Relaxed structures: R-3c Ga2O3(10-11) on R-3c Al2O3(01-12)

2 cells of Ga2O3(10-11) on 2 of Al2O3(01-12), with [1-210] along [01-1-1]; the film is strained by +2.6% and +1.1% in the plane and −1.2% along its normal. The learned potential PET-MAD placed the film on the substrate, for up to three pairs of terminations. DFT then relaxed up to 6 Å on each side of the interface, with the rest of the substrate held and the rest of the film rigid, and the same atoms of each slab alone.

The interface (40 Al, 36 Ga and 114 O atoms), relaxed in r2SCAN+rVV10:
190
Lattice="0 5.1145 0 -9.4981 0 0 0 0 50.4" pbc="T T F"
O -6.357 1.017 7.509
O -1.608 1.017 7.509
O -5.515 3.575 7.511
O -0.766 3.575 7.511
Al -4.884 0.123 7.918
Al -0.135 0.123 7.918
Al -6.988 2.68 7.918
Al -2.239 2.68 7.918
O -8.568 1.597 8.424
O -3.819 1.597 8.424
O -8.053 4.154 8.424
O -3.304 4.154 8.424
Al -7.141 0.474 9.199
Al -2.392 0.474 9.199
Al -9.48 3.032 9.2
Al -4.731 3.032 9.2
O -6.388 2.291 9.649
O -1.639 2.291 9.649
O -5.484 4.849 9.649
O -0.735 4.849 9.649
O -7.86 0.562 10.925
O -3.111 0.562 10.925
O -8.762 3.118 10.926
O -4.013 3.118 10.926
Al -7.122 2.348 11.311
Al -2.373 2.348 11.311
Al -4.75 4.905 11.312
Al -0.001 4.905 11.312
O -5.669 1.233 12.019
O -0.92 1.233 12.019
O -6.203 3.791 12.019
O -1.454 3.791 12.019
Al -7.124 0.119 12.727
Al -2.375 0.119 12.727
Al -4.749 2.676 12.727
Al 0 2.676 12.727
O -7.851 1.909 13.082
O -3.102 1.909 13.082
O -8.771 4.466 13.082
O -4.022 4.466 13.082
O -6.396 0.206 14.428
O -1.647 0.206 14.428
O -5.476 2.763 14.428
O -0.727 2.763 14.428
Al -7.124 1.996 14.783
Al -2.375 1.996 14.783
Al -4.749 4.553 14.783
Al 0 4.553 14.783
O -8.578 0.881 15.491
O -3.829 0.881 15.491
O -8.044 3.438 15.491
O -3.295 3.438 15.491
Al -4.749 2.323 16.199
Al 0 2.323 16.199
Al -7.124 4.881 16.199
Al -2.375 4.881 16.199
O -6.396 1.556 16.554
O -1.647 1.556 16.554
O -5.476 4.114 16.554
O -0.727 4.114 16.554
O -8.771 2.411 17.899
O -4.022 2.411 17.899
O -7.851 4.968 17.899
O -3.102 4.968 17.899
Al -7.124 1.643 18.255
Al -2.375 1.643 18.255
Al -4.749 4.201 18.255
Al 0 4.201 18.255
O -5.668 0.522 18.953
O -0.92 0.532 18.958
O -6.201 3.079 18.968
O -1.457 3.093 18.958
Al -4.749 1.956 19.683
Al -0.004 1.98 19.671
Al -7.122 4.523 19.655
Al -2.372 4.532 19.681
O -7.861 1.196 20.025
O -3.098 1.201 20.034
O -8.765 3.777 20.041
O -4.011 3.744 20.061
O -0.701 2.077 21.345
O -6.374 4.627 21.347
O -5.478 1.98 21.367
O -1.64 4.647 21.381
Al -7.142 1.277 21.697
Al -2.324 1.325 21.714
Al -4.698 3.805 21.787
Al -0.024 3.837 21.763
O -8.022 2.728 22.415
O -3.813 0.172 22.508
O -3.253 2.704 22.512
O -8.546 0.157 22.566
Al -7.007 4.119 23.002
Al -4.826 1.61 23.238
Al -2.312 4.296 23.184
Al -9.385 1.733 23.317
O -5.513 3.292 23.401
O -1.572 0.912 23.496
O -0.767 3.375 23.509
O -6.407 0.673 23.667
Ga -2.419 2.089 24.731
O -8.443 2.07 24.914
O -2.917 3.893 24.851
O -4.119 1.374 24.967
Ga -7.188 0.747 25.446
Ga -4.229 4.809 25.703
O -5.956 4.213 25.852
O -1.281 1.73 26.066
Ga -9.376 3.093 26.239
O -8.536 4.863 26.458
O -6.394 1.486 26.99
O -1.372 3.985 27.141
Ga -0.731 0.575 27.376
Ga -5.742 3.182 27.381
O -4.022 4.52 27.63
O -8.884 2.157 27.861
Ga -7.568 0.682 28.27
Ga -2.639 3.228 28.256
O -2.106 1.407 28.592
O -6.815 4.032 28.649
O -4.577 2.375 28.889
O -9.268 5.021 29.087
Ga -3.809 0.624 29.281
Ga -8.549 3.243 29.4
O -7.139 1.671 29.847
O -2.446 4.218 29.846
Ga -1.091 0.673 30.28
Ga -5.804 3.196 30.256
O -0.303 2.435 30.613
O -5.052 4.993 30.613
O -2.815 1.416 31.051
O -7.564 3.974 31.051
Ga -6.813 0.634 31.413
Ga -2.064 3.191 31.413
O -5.453 2.204 31.846
O -0.704 4.761 31.846
Ga -4.095 0.64 32.284
Ga -8.845 3.197 32.284
O -8.092 1.418 32.644
O -3.343 3.975 32.644
O -1.109 2.434 33.082
O -5.858 4.992 33.082
Ga -0.356 0.653 33.443
Ga -5.105 3.21 33.443
O -3.75 1.647 33.88
O -8.499 4.205 33.88
Ga -7.138 0.659 34.314
Ga -2.389 3.217 34.314
O -6.388 2.435 34.675
O -1.639 4.993 34.675
O -8.9 1.416 35.113
O -4.151 3.974 35.113
Ga -3.4 0.634 35.475
Ga -8.149 3.191 35.475
O -2.04 2.204 35.908
O -6.789 4.761 35.908
Ga -0.682 0.64 36.346
Ga -5.431 3.197 36.346
O -4.679 1.418 36.706
O -9.428 3.975 36.706
O -7.194 2.434 37.145
O -2.445 4.992 37.145
Ga -6.441 0.653 37.506
Ga -1.692 3.21 37.506
O -0.318 1.685 37.873
O -5.067 4.242 37.873
Ga -3.689 0.649 38.41
Ga -8.438 3.206 38.41
O -2.967 2.408 38.749
O -7.716 4.966 38.749
O -5.418 1.4 39.22
O -0.669 3.957 39.22
Ga -9.441 0.646 39.373
Ga -4.692 3.204 39.373
O -8.075 2.074 39.966
O -3.326 4.631 39.966
Ga -6.678 0.592 40.561
O -1.103 1.435 40.612
Ga -1.929 3.149 40.561
O -5.852 3.993 40.612
O -3.512 2.191 41.473
O -8.261 4.748 41.473
Ga -3.277 0.33 41.712
Ga -8.026 2.887 41.712
O -6.415 1.896 42.062
O -1.666 4.453 42.062
Ga -0.283 0.578 42.153
Ga -5.032 3.136 42.153
O -9.189 2.107 42.875
O -4.44 4.665 42.875

The strained slab of R-3c Ga2O3(10-11) alone (36 Ga and 54 O atoms), relaxed in r2SCAN+rVV10:
90
Lattice="0 5.1145 0 -9.4981 0 0 0 0 32" pbc="T T F"
O -7.815 2.1 6.999
O -3.066 4.658 6.998
Ga -7.215 0.577 7.727
Ga -2.467 3.135 7.727
O -1.084 1.896 7.821
O -5.832 4.453 7.82
Ga -4.22 0.329 8.166
Ga -8.969 2.886 8.166
O -3.984 2.191 8.407
O -8.732 4.747 8.408
Ga -0.818 0.593 9.322
O -6.399 1.439 9.267
Ga -5.568 3.15 9.322
O -1.649 3.996 9.267
O -8.921 2.077 9.913
O -4.172 4.635 9.913
Ga -7.555 0.654 10.512
Ga -2.806 3.212 10.512
O -2.08 1.406 10.662
O -6.83 3.962 10.663
O -4.535 2.416 11.128
O -9.283 4.973 11.128
Ga -3.814 0.655 11.469
Ga -8.563 3.212 11.469
O -7.178 1.689 12.012
O -2.43 4.246 12.013
Ga -1.068 0.665 12.367
Ga -5.817 3.222 12.367
O -0.295 2.445 12.74
O -5.044 5.002 12.74
O -2.807 1.426 13.178
O -7.556 3.983 13.178
Ga -6.805 0.643 13.54
Ga -2.056 3.2 13.54
O -5.445 2.213 13.973
O -0.696 4.77 13.973
Ga -4.087 0.65 14.411
Ga -8.836 3.207 14.411
O -8.084 1.428 14.771
O -3.335 3.985 14.771
O -1.101 2.444 15.209
O -5.85 5.001 15.209
Ga -0.348 0.662 15.57
Ga -5.097 3.219 15.57
O -3.742 1.657 16.007
O -8.491 4.214 16.007
Ga -7.13 0.669 16.441
Ga -2.381 3.226 16.441
O -6.38 2.445 16.802
O -1.631 5.002 16.802
O -8.892 1.426 17.24
O -4.143 3.983 17.24
Ga -3.392 0.643 17.602
Ga -8.141 3.2 17.602
O -2.032 2.213 18.035
O -6.781 4.77 18.035
Ga -0.675 0.65 18.473
Ga -5.423 3.207 18.473
O -4.671 1.428 18.833
O -9.42 3.985 18.833
O -7.186 2.444 19.271
O -2.437 5.001 19.271
Ga -6.433 0.662 19.633
Ga -1.684 3.219 19.633
O -0.31 1.694 20
O -5.059 4.252 20
Ga -3.681 0.658 20.537
Ga -8.43 3.216 20.537
O -2.959 2.418 20.876
O -7.708 4.975 20.876
O -5.41 1.41 21.347
O -0.661 3.967 21.347
Ga -9.433 0.656 21.5
Ga -4.684 3.213 21.5
O -8.067 2.083 22.093
O -3.318 4.64 22.093
Ga -6.67 0.602 22.688
O -1.095 1.445 22.739
Ga -1.921 3.159 22.688
O -5.844 4.002 22.739
O -3.504 2.2 23.6
O -8.253 4.757 23.6
Ga -3.269 0.339 23.839
Ga -8.018 2.896 23.839
O -6.407 1.905 24.189
O -1.658 4.462 24.189
Ga -0.275 0.588 24.28
Ga -5.024 3.145 24.28
O -9.181 2.117 25.002
O -4.432 4.674 25.002
